Relaxed structures from a DFT study of CH3N(CH2)CH2C(CH3)(O)O adsorbed on Cu(111)

They can include metastable forms and reference structures, such as a clean host or a free molecule. Learned potentials proposed many of the starting structures, and made any amorphous part.

A slab (C5Cu64H10NO2), relaxed in rev-vdW-DF2 with the first 32 atoms held:
82
Lattice="10.2041 0 0 -5.102 8.837 0 0 0 25" pbc="T T F"
Cu 1.276 0.736 6
Cu 3.826 0.736 6
Cu 6.378 0.736 6
Cu 8.929 0.736 6
Cu 0 2.946 6
Cu 2.551 2.946 6
Cu 5.102 2.946 6
Cu 7.653 2.946 6
Cu -1.276 5.155 6
Cu 1.275 5.155 6
Cu 3.826 5.155 6
Cu 6.378 5.155 6
Cu -2.551 7.364 6
Cu 0 7.364 6
Cu 2.551 7.364 6
Cu 5.102 7.364 6
Cu 0 0 8.083
Cu 2.551 0 8.083
Cu 5.102 0 8.083
Cu 7.653 0 8.083
Cu -1.276 2.209 8.083
Cu 1.275 2.209 8.083
Cu 3.826 2.209 8.083
Cu 6.378 2.209 8.083
Cu -2.551 4.418 8.083
Cu 0 4.418 8.083
Cu 2.551 4.418 8.083
Cu 5.102 4.418 8.083
Cu -3.827 6.628 8.083
Cu -1.276 6.628 8.083
Cu 1.276 6.628 8.083
Cu 3.826 6.628 8.083
Cu -0.027 1.473 10.138
Cu 7.622 1.479 10.141
Cu -1.31 3.698 10.134
Cu -2.592 5.906 10.15
Cu 5.105 5.902 10.124
Cu -3.839 8.118 10.125
Cu -1.291 8.128 10.128
Cu 2.529 1.518 10.176
Cu 5.081 1.518 10.188
Cu 1.253 3.689 10.156
Cu 3.804 3.697 10.174
Cu 6.328 3.7 10.187
Cu -0.021 5.899 10.153
Cu 2.511 5.903 10.154
Cu 1.273 8.094 10.184
Cu 3.785 8.085 10.176
Cu 3.878 5.219 12.079
Cu 1.241 0.747 12.195
Cu 6.35 0.726 12.205
Cu 8.883 0.722 12.208
Cu 3.796 0.75 12.211
Cu -0.098 2.903 12.167
Cu 7.626 2.924 12.184
Cu -1.333 5.168 12.177
Cu 1.126 5.166 12.205
Cu -2.56 7.403 12.194
Cu -0.058 7.394 12.206
Cu 5.142 7.427 12.157
Cu 2.5 2.923 12.281
Cu 6.409 5.159 12.307
Cu 5.036 2.973 12.367
Cu 2.502 7.346 12.373
O 1.941 4.181 13.723
O 3.366 6.035 13.793
C 6.01 4.748 14.243
N 5.028 3.654 14.439
C 2.763 5 14.54
H 5.592 5.702 14.586
H 6.58 2.232 14.672
H 6.948 4.519 14.768
H 1.067 6.167 15.139
H 4.966 1.671 15.191
C 5.649 2.53 15.178
C 3.836 4.094 15.216
H 3.303 3.188 15.54
C 1.881 5.613 15.63
H 4.212 4.618 16.116
H 5.886 2.836 16.216
H 1.441 4.831 16.266
H 2.464 6.308 16.25

A slab (C5Cu64H10NO2), relaxed in rev-vdW-DF2 with the first 32 atoms held:
82
Lattice="10.2041 0 0 -5.102 8.837 0 0 0 25" pbc="T T F"
Cu 1.276 0.736 6
Cu 3.826 0.736 6
Cu 6.378 0.736 6
Cu 8.929 0.736 6
Cu 0 2.946 6
Cu 2.551 2.946 6
Cu 5.102 2.946 6
Cu 7.653 2.946 6
Cu -1.276 5.155 6
Cu 1.275 5.155 6
Cu 3.826 5.155 6
Cu 6.378 5.155 6
Cu -2.551 7.364 6
Cu 0 7.364 6
Cu 2.551 7.364 6
Cu 5.102 7.364 6
Cu 0 0 8.083
Cu 2.551 0 8.083
Cu 5.102 0 8.083
Cu 7.653 0 8.083
Cu -1.276 2.209 8.083
Cu 1.275 2.209 8.083
Cu 3.826 2.209 8.083
Cu 6.378 2.209 8.083
Cu -2.551 4.418 8.083
Cu 0 4.418 8.083
Cu 2.551 4.418 8.083
Cu 5.102 4.418 8.083
Cu -3.827 6.628 8.083
Cu -1.276 6.628 8.083
Cu 1.276 6.628 8.083
Cu 3.826 6.628 8.083
Cu 5.075 1.492 10.129
Cu 7.628 1.502 10.119
Cu 6.358 3.709 10.129
Cu -0.025 5.899 10.132
Cu 2.519 5.895 10.141
Cu 5.071 5.895 10.137
Cu 1.247 8.115 10.136
Cu 3.795 8.112 10.13
Cu -0.019 1.497 10.172
Cu 2.51 1.482 10.172
Cu -1.278 3.699 10.157
Cu 1.257 3.669 10.204
Cu 3.777 3.674 10.179
Cu -2.58 5.947 10.187
Cu -3.856 8.11 10.163
Cu -1.317 8.128 10.177
Cu 1.127 0.729 12.191
Cu 8.837 0.74 12.163
Cu 3.896 0.774 12.169
Cu 6.377 0.752 12.177
Cu 5.134 3.008 12.176
Cu 7.625 2.973 12.183
Cu -1.314 5.203 12.196
Cu 1.236 5.175 12.197
Cu 3.774 5.154 12.206
Cu 6.343 5.183 12.204
Cu 4.991 7.325 12.166
Cu -0.014 7.368 12.187
Cu 2.496 7.365 12.211
Cu 2.494 2.942 12.326
Cu -0.054 2.974 12.387
Cu -2.6 7.397 12.351
O 3.214 1.692 13.8
O -3.304 8.667 13.854
H 9.422 0.318 14.364
C 2.578 0.724 14.61
C 0.147 3.059 14.588
H -0.868 3.455 14.675
H 0.949 3.788 14.718
H -0.741 8.355 14.674
N 0.349 1.877 15.24
C 9.476 0.918 15.305
H 8.515 1.437 15.43
C -1.45 8.796 15.393
C 1.671 1.458 15.661
H 2.228 2.343 16.003
H -1.905 7.988 15.983
H 9.641 0.22 16.135
H 4.209 0.637 16.057
H 1.53 0.778 16.513

A slab (C5Cu64H10NO2), relaxed in rev-vdW-DF2 with the first 32 atoms held:
82
Lattice="10.2041 0 0 -5.102 8.837 0 0 0 25" pbc="T T F"
Cu 1.276 0.736 6
Cu 3.826 0.736 6
Cu 6.378 0.736 6
Cu 8.929 0.736 6
Cu 0 2.946 6
Cu 2.551 2.946 6
Cu 5.102 2.946 6
Cu 7.653 2.946 6
Cu -1.276 5.155 6
Cu 1.275 5.155 6
Cu 3.826 5.155 6
Cu 6.378 5.155 6
Cu -2.551 7.364 6
Cu 0 7.364 6
Cu 2.551 7.364 6
Cu 5.102 7.364 6
Cu 0 0 8.083
Cu 2.551 0 8.083
Cu 5.102 0 8.083
Cu 7.653 0 8.083
Cu -1.276 2.209 8.083
Cu 1.275 2.209 8.083
Cu 3.826 2.209 8.083
Cu 6.378 2.209 8.083
Cu -2.551 4.418 8.083
Cu 0 4.418 8.083
Cu 2.551 4.418 8.083
Cu 5.102 4.418 8.083
Cu -3.827 6.628 8.083
Cu -1.276 6.628 8.083
Cu 1.276 6.628 8.083
Cu 3.826 6.628 8.083
Cu 2.521 1.487 10.133
Cu 5.076 1.482 10.139
Cu 7.64 1.48 10.12
Cu 3.791 3.695 10.142
Cu 6.349 3.692 10.134
Cu 5.06 5.906 10.135
Cu 1.253 8.113 10.128
Cu 3.815 8.116 10.127
Cu -0.016 1.505 10.158
Cu -1.291 3.695 10.174
Cu 1.227 3.714 10.203
Cu -2.584 5.905 10.159
Cu -0.039 5.898 10.17
Cu 2.491 5.896 10.175
Cu -3.819 8.093 10.186
Cu -1.298 8.093 10.177
Cu 1.263 0.73 12.194
Cu 8.907 0.747 12.184
Cu 3.792 0.771 12.187
Cu 6.364 0.779 12.176
Cu 7.578 2.917 12.159
Cu 2.52 2.954 12.196
Cu 5.043 2.951 12.21
Cu -1.389 5.076 12.188
Cu 6.259 5.133 12.164
Cu 3.768 5.165 12.208
Cu 2.591 7.413 12.174
Cu 5.079 7.371 12.207
Cu 0.049 7.465 12.175
Cu 1.202 5.154 12.317
Cu -2.566 7.364 12.348
Cu -0.031 2.933 12.382
O -1.833 6.108 13.848
O 0.488 6.394 13.8
H 7.518 3.591 14.334
C 0.134 3.066 14.58
C -0.669 6.331 14.606
H -0.031 1.987 14.659
H 1.166 3.394 14.718
H -0.814 8.477 14.669
N -0.789 3.824 15.241
C 8.047 3.369 15.294
C -0.793 7.644 15.39
H 8.015 2.282 15.451
C -0.493 5.177 15.661
H 0.55 5.219 16.008
H -1.723 7.657 15.976
H 7.508 3.885 16.099
H 0.071 7.783 16.058
H -1.157 5.399 16.509

A slab (C5Cu64H10NO2), relaxed in rev-vdW-DF2 with the first 32 atoms held:
82
Lattice="10.2041 0 0 -5.102 8.837 0 0 0 25" pbc="T T F"
Cu 1.276 0.736 6
Cu 3.826 0.736 6
Cu 6.378 0.736 6
Cu 8.929 0.736 6
Cu 0 2.946 6
Cu 2.551 2.946 6
Cu 5.102 2.946 6
Cu 7.653 2.946 6
Cu -1.276 5.155 6
Cu 1.275 5.155 6
Cu 3.826 5.155 6
Cu 6.378 5.155 6
Cu -2.551 7.364 6
Cu 0 7.364 6
Cu 2.551 7.364 6
Cu 5.102 7.364 6
Cu 0 0 8.083
Cu 2.551 0 8.083
Cu 5.102 0 8.083
Cu 7.653 0 8.083
Cu -1.276 2.209 8.083
Cu 1.275 2.209 8.083
Cu 3.826 2.209 8.083
Cu 6.378 2.209 8.083
Cu -2.551 4.418 8.083
Cu 0 4.418 8.083
Cu 2.551 4.418 8.083
Cu 5.102 4.418 8.083
Cu -3.827 6.628 8.083
Cu -1.276 6.628 8.083
Cu 1.276 6.628 8.083
Cu 3.826 6.628 8.083
Cu 2.523 1.488 10.141
Cu 5.089 1.49 10.137
Cu 3.816 3.704 10.123
Cu -2.57 5.903 10.136
Cu -0.029 5.898 10.139
Cu 2.522 5.897 10.133
Cu -1.299 8.115 10.14
Cu 3.8 8.091 10.13
Cu -0.031 1.484 10.154
Cu 7.616 1.495 10.158
Cu -1.299 3.665 10.213
Cu 1.231 3.682 10.162
Cu 6.389 3.69 10.181
Cu 5.082 5.941 10.185
Cu -3.867 8.126 10.191
Cu 1.241 8.14 10.165
Cu 8.818 0.7 12.079
Cu 3.812 0.743 12.168
Cu 1.336 0.757 12.214
Cu 2.585 3.008 12.165
Cu 5.067 2.988 12.179
Cu -1.309 5.17 12.211
Cu 1.235 5.165 12.196
Cu 3.801 5.184 12.201
Cu 6.35 5.2 12.202
Cu 2.459 7.317 12.159
Cu -2.566 7.363 12.204
Cu -0.055 7.356 12.205
Cu 6.287 0.763 12.306
Cu -0.019 2.97 12.29
Cu 7.654 2.946 12.373
Cu 5.065 7.394 12.376
O 0.557 1.743 13.754
O 4.216 8.734 13.801
C 6.664 1.215 14.239
N 7.66 2.297 14.443
H 7.072 0.255 14.581
C -0.287 0.926 14.555
H 6.122 3.736 14.679
H 5.728 1.452 14.764
C 8.844 1.841 15.223
C 7.05 3.426 15.183
H -2.461 4.279 15.195
H -3.71 8.582 15.174
H -0.821 2.741 15.553
C 0.577 0.305 15.656
H 8.457 1.318 16.119
H 6.811 3.122 16.221
H 1.016 1.082 16.299
H 5.083 8.45 16.268

A slab (C5Cu64H10NO2), relaxed in rev-vdW-DF2 with the first 32 atoms held:
82
Lattice="10.2041 0 0 -5.102 8.837 0 0 0 25" pbc="T T F"
Cu 1.276 0.736 6
Cu 3.826 0.736 6
Cu 6.378 0.736 6
Cu 8.929 0.736 6
Cu 0 2.946 6
Cu 2.551 2.946 6
Cu 5.102 2.946 6
Cu 7.653 2.946 6
Cu -1.276 5.155 6
Cu 1.275 5.155 6
Cu 3.826 5.155 6
Cu 6.378 5.155 6
Cu -2.551 7.364 6
Cu 0 7.364 6
Cu 2.551 7.364 6
Cu 5.102 7.364 6
Cu 0 0 8.083
Cu 2.551 0 8.083
Cu 5.102 0 8.083
Cu 7.653 0 8.083
Cu -1.276 2.209 8.083
Cu 1.275 2.209 8.083
Cu 3.826 2.209 8.083
Cu 6.378 2.209 8.083
Cu -2.551 4.418 8.083
Cu 0 4.418 8.083
Cu 2.551 4.418 8.083
Cu 5.102 4.418 8.083
Cu -3.827 6.628 8.083
Cu -1.276 6.628 8.083
Cu 1.276 6.628 8.083
Cu 3.826 6.628 8.083
Cu 2.526 1.482 10.145
Cu 5.087 1.48 10.126
Cu 7.633 1.498 10.143
Cu 3.807 3.694 10.14
Cu 2.527 5.904 10.129
Cu 5.074 5.904 10.144
Cu 1.253 8.113 10.123
Cu -0.027 1.491 10.153
Cu -1.306 3.719 10.171
Cu 1.226 3.682 10.163
Cu 6.38 3.696 10.18
Cu -2.576 5.919 10.191
Cu -0.05 5.897 10.163
Cu -3.845 8.097 10.182
Cu -1.317 8.114 10.154
Cu 3.83 8.101 10.162
Cu 6.351 0.747 12.189
Cu 8.892 0.715 12.18
Cu 1.245 0.781 12.197
Cu 3.825 0.802 12.184
Cu 5.066 2.929 12.18
Cu 2.502 2.959 12.207
Cu 3.731 5.13 12.181
Cu 6.297 5.097 12.169
Cu 1.249 5.179 12.166
Cu 0.01 7.404 12.17
Cu 2.499 7.377 12.189
Cu 7.676 2.914 12.299
Cu -0.067 2.956 12.277
Cu -1.332 5.208 12.288
Cu 5.033 7.404 12.277
Cu -2.5 7.469 12.27
O 5.711 6.177 13.681
C -1.378 3.428 14.085
O -2.61 7.48 14.181
N -1.532 4.873 14.364
H -0.399 3.071 14.455
H 8.062 2.825 14.602
H 0.554 5.218 14.562
C -3.491 6.553 14.663
H 6.689 4.396 14.911
C -2.787 5.202 15.077
C -0.383 5.454 15.09
H -0.513 6.544 15.128
H 5.345 7.965 15.527
C 5.95 7.112 15.868
H -0.334 5.041 16.116
H -2.557 5.24 16.157
H 5.282 6.353 16.302
H -3.546 7.46 16.633
